Relaxed structures from a DFT study of the aqueous equilibrium [Al(OH)2(H2O)3]⁺ ⇌ [Al(OH)3(H2O)2] + H⁺

They can include metastable forms and fragments. Learned potentials proposed many of the starting structures.

A dissolved species (1 Al, 8 H and 5 O atoms, charge +1, singlet), relaxed in B3LYP-D4 in a continuum of water:
14
pbc="F F F"
Al -0.043 0.229 -0.218
O 1.775 0.485 -0.915
O 0.735 -1.175 0.788
O -0.582 -0.243 -1.809
O 0.014 1.811 0.515
O -1.759 -0.243 0.639
H 2.232 1.32 -0.717
H 1.941 0.282 -1.851
H 0.3 -1.614 1.538
H 1.698 -1.273 0.883
H -1.501 -0.515 -1.927
H -0.741 2.107 1.039
H -1.893 -0.069 1.586
H -2.176 -1.102 0.449

A dissolved species (1 Al, 10 H and 6 O atoms, charge +1, singlet), relaxed in B3LYP-D4 in a continuum of water:
17
pbc="F F F"
Al -0.073 -0.011 -0.08
O 0.469 -1.836 0.55
O -0.65 1.802 -0.673
O 1.091 0.845 1.31
O -1.446 0.016 1.064
O 1.246 -0.02 -1.285
O -1.19 -0.881 -1.481
H 0.311 -2.075 1.478
H 1.375 -2.114 0.339
H -1.149 2.352 -0.046
H 0.029 2.371 -1.07
H 2.047 0.676 1.305
H 0.794 0.735 2.229
H -1.84 -0.832 1.3
H 2.048 0.477 -1.083
H -0.914 -0.772 -2.406
H -2.149 -0.732 -1.45

A dissolved species (1 Al, 6 H and 4 O atoms, charge +1, singlet), relaxed in B3LYP-D4 in a continuum of water:
11
pbc="F F F"
Al -0.153 -0.032 -0.531
O -0.94 -0.833 0.947
O 1.261 0.917 0.205
O 0.484 -1.219 -1.584
O -1.293 1.032 -1.233
H -1.596 -0.371 1.5
H -0.482 -1.49 1.502
H 1.143 1.596 0.894
H 2.148 0.526 0.308
H 1.064 -1.921 -1.258
H -1.636 1.796 -0.75

A dissolved species (1 Al, 10 H and 6 O atoms, charge +1, singlet), relaxed in B3LYP-D4 in a continuum of water:
17
pbc="F F F"
Al 0.011 0.006 0.005
O 1.496 1.107 -0.751
O -1.493 -1.081 0.754
O 0.7 0.214 1.866
O 0.987 -1.487 -0.123
O -0.95 1.508 0.142
O -0.678 -0.223 -1.859
H 1.509 2.05 -0.52
H 2.403 0.777 -0.648
H -1.484 -2.032 0.554
H -2.402 -0.77 0.607
H 1.548 -0.212 2.076
H 0.732 1.11 2.238
H 1.4 -1.671 -0.976
H -1.517 1.598 0.918
H -1.511 0.23 -2.07
H -0.75 -1.124 -2.212

A dissolved species with 12 outer waters (1 Al, 34 H and 18 O atoms, charge +1, singlet), relaxed in B3LYP-D4 in a continuum of water:
53
pbc="F F F"
Al 0.064 0.278 0
O 1.481 1.365 -0.954
O -1.3 -0.778 0.911
O 0.862 0.749 1.698
O 1.213 -1.15 -0.075
O -0.992 1.791 0.019
O -0.707 -0.185 -1.754
H 1.385 2.342 -0.853
H 2.382 1.113 -0.622
H -1.321 -1.76 0.721
H -2.238 -0.463 0.867
H 0.884 0.107 2.46
H 0.875 1.683 2.039
H 1.348 -1.585 -0.935
H -1.44 1.939 0.875
H -1.575 0.242 -1.937
H -0.802 -1.149 -1.976
O -1.275 -3.4 0.383
H -1.065 -3.338 -0.576
H -0.41 -3.537 0.828
O 0.95 3.333 2.437
H 0.901 3.72 1.532
H 1.823 3.583 2.776
O -2.988 1.333 -1.586
H -3.286 2.065 -2.145
H -2.263 1.695 -0.985
O 3.621 0.023 0.003
H 2.809 -0.548 0.105
H 3.877 0.267 0.905
O 1.854 -2.283 -2.677
H 1.997 -1.385 -3.072
H 2.65 -2.8 -2.869
O 0.594 3.833 -0.25
H 0.282 4.572 -0.792
H -0.161 3.166 -0.187
O -3.838 0.191 0.748
H -4.61 -0.394 0.773
H -3.805 0.581 -0.157
O 2.1 0.305 -3.517
H 1.44 0.537 -4.187
H 1.799 0.756 -2.699
O -2.582 2.081 2.384
H -2.169 1.63 3.135
H -3.156 1.402 1.969
O -0.744 -2.825 -2.294
H 0.209 -2.813 -2.56
H -1.238 -3.166 -3.055
O 1.154 -3.041 1.709
H 1.965 -3.569 1.661
H 1.243 -2.318 1.004
O 0.992 -1.099 3.622
H 0.163 -1.202 4.112
H 1.049 -1.895 3.035

A dissolved species with 12 outer waters (1 Al, 34 H and 18 O atoms, charge +1, singlet), relaxed in B3LYP-D4 in a continuum of water:
53
pbc="F F F"
Al 0.161 -0.296 0.149
O 1.943 0.346 -0.35
O -1.603 -0.956 0.71
O 0.517 0.232 2.033
O 0.847 -1.973 0.5
O -0.535 1.37 -0.184
O -0.189 -0.804 -1.725
H 2.016 1.322 -0.481
H 2.436 -0.106 -1.094
H -1.719 -1.932 0.687
H -2.426 -0.541 0.334
H 1.057 -0.438 2.53
H 0.969 1.12 2.16
H 1.434 -2.348 -0.179
H -1.218 1.695 0.43
H -0.896 -0.26 -2.152
H -0.372 -1.756 -1.935
O 1.639 4.973 -2.288
H 1.246 4.697 -3.132
H 1.16 5.784 -2.053
O -2.768 2.222 1.451
H -2.495 1.787 2.298
H -3.049 3.119 1.68
O 1.5 3.016 -0.32
H 0.611 2.554 -0.345
H 1.511 3.705 -1.021
O 2.148 -3.346 -1.746
H 2.624 -4.188 -1.79
H 1.227 -3.532 -2.039
O 1.832 -1.948 2.94
H 2.797 -1.858 2.93
H 1.569 -2.116 1.986
O -2.009 1.112 -2.387
H -2.835 0.812 -1.964
H -1.464 1.389 -1.596
O -3.768 0.336 -0.22
H -4.631 -0.021 0.04
H -3.599 1.102 0.383
O 1.737 2.574 2.337
H 1.71 2.924 1.412
H 1.217 3.2 2.864
O 3.271 -0.932 -2.259
H 3.037 -0.623 -3.148
H 2.887 -1.841 -2.187
O -0.565 -3.452 -2.177
H -1.152 -3.802 -2.864
H -0.931 -3.74 -1.307
O -1.798 0.768 3.536
H -0.971 0.523 3.063
H -1.503 1.255 4.32
O -1.156 -3.645 0.464
H -0.292 -3.136 0.573
H -1.16 -4.347 1.13

A dissolved species with 12 outer waters (1 Al, 32 H and 17 O atoms, charge +1, singlet), relaxed in B3LYP-D4 in a continuum of water:
50
pbc="F F F"
Al -0.435 0.569 0.354
O 1.258 0.995 -0.399
O 0.347 -0.954 1.091
O -1.156 0.271 -1.246
O -0.397 2.089 1.277
O -2.146 0.037 1.228
H 1.796 1.814 -0.2
H 1.653 0.537 -1.191
H -0.234 -1.615 1.553
H 1.219 -0.842 1.596
H -2.123 0.243 -1.248
H -1.133 2.245 1.895
H -2.482 0.654 1.925
H -2.17 -0.88 1.6
O 1.88 -2.74 -1.537
H 2.104 -1.854 -1.91
H 2.095 -2.674 -0.594
O 1.913 2.161 2.697
H 1.017 2.17 2.262
H 1.797 2.565 3.569
O -1.623 -2.483 2.007
H -1.856 -3.149 1.3
H -1.74 -2.916 2.865
O -1.073 -2.085 -4.573
H -0.994 -2.334 -3.618
H -0.412 -2.628 -5.029
O 2.557 -0.464 2.361
H 2.644 -0.927 3.208
H 2.394 0.487 2.594
O 2.656 3.18 0.19
H 2.65 2.994 1.152
H 1.893 3.794 0.071
O -2.101 -4.065 -0.091
H -3.034 -4.123 -0.345
H -1.678 -3.482 -0.777
O -0.83 -2.443 -1.855
H -0.952 -1.494 -1.608
H 0.135 -2.608 -1.712
O -2.748 2.02 2.952
H -3.556 2.535 2.798
H -2.715 1.872 3.911
O -0.104 0.432 -3.757
H -0.439 -0.394 -4.173
H -0.532 0.439 -2.861
O 0.18 4.386 -0.033
H -0.108 3.571 0.462
H -0.016 5.127 0.56
O 2.195 -0.216 -2.574
H 1.418 0.025 -3.156
H 2.987 0.158 -2.99

A dissolved species with 12 outer waters (1 Al, 32 H and 17 O atoms, charge +1, singlet), relaxed in B3LYP-D4 in a continuum of water:
50
pbc="F F F"
Al 0.155 0.689 -1.004
O 1.891 0.827 -1.808
O 0.909 -0.352 0.337
O -0.442 -0.155 -2.463
O 0.123 2.444 -0.738
O -1.568 0.449 -0.131
H 2.627 1.233 -1.262
H 2.27 -0.007 -2.212
H 0.389 -0.793 1.083
H 1.876 -0.559 0.436
H -1.404 -0.178 -2.562
H -0.72 2.803 -0.428
H -1.613 0.775 0.815
H -1.878 -0.501 -0.1
O 0.576 2.549 3.291
H 1.174 1.983 3.802
H 1.104 2.838 2.504
O 3.509 -0.869 0.698
H 3.72 -1.218 1.579
H 3.894 -1.505 0.073
O 2.834 -1.364 -2.995
H 2.609 -2.156 -2.484
H 2.162 -1.326 -3.721
O -0.547 -1.45 2.215
H -0.99 -0.613 2.485
H -1.187 -1.864 1.593
O 3.813 1.777 -0.235
H 3.241 2.362 0.318
H 3.874 0.933 0.256
O -1.572 1.107 2.439
H -2.386 1.456 2.871
H -0.813 1.662 2.754
O -3.86 2.082 3.641
H -4.318 1.417 4.179
H -4.525 2.371 2.995
O 1.903 3.306 1.023
H 2.015 4.264 0.938
H 1.224 3.043 0.331
O -2.117 -2.165 0.055
H -1.516 -2.547 -0.628
H -3.011 -2.552 -0.093
O 0.819 -0.829 -4.739
H 0.29 -0.547 -3.943
H 0.326 -1.569 -5.123
O -4.631 -3.227 -0.362
H -5.289 -2.545 -0.572
H -4.991 -3.677 0.419
O -0.285 -2.855 -1.891
H 0.577 -3.045 -1.491
H -0.24 -1.9 -2.145
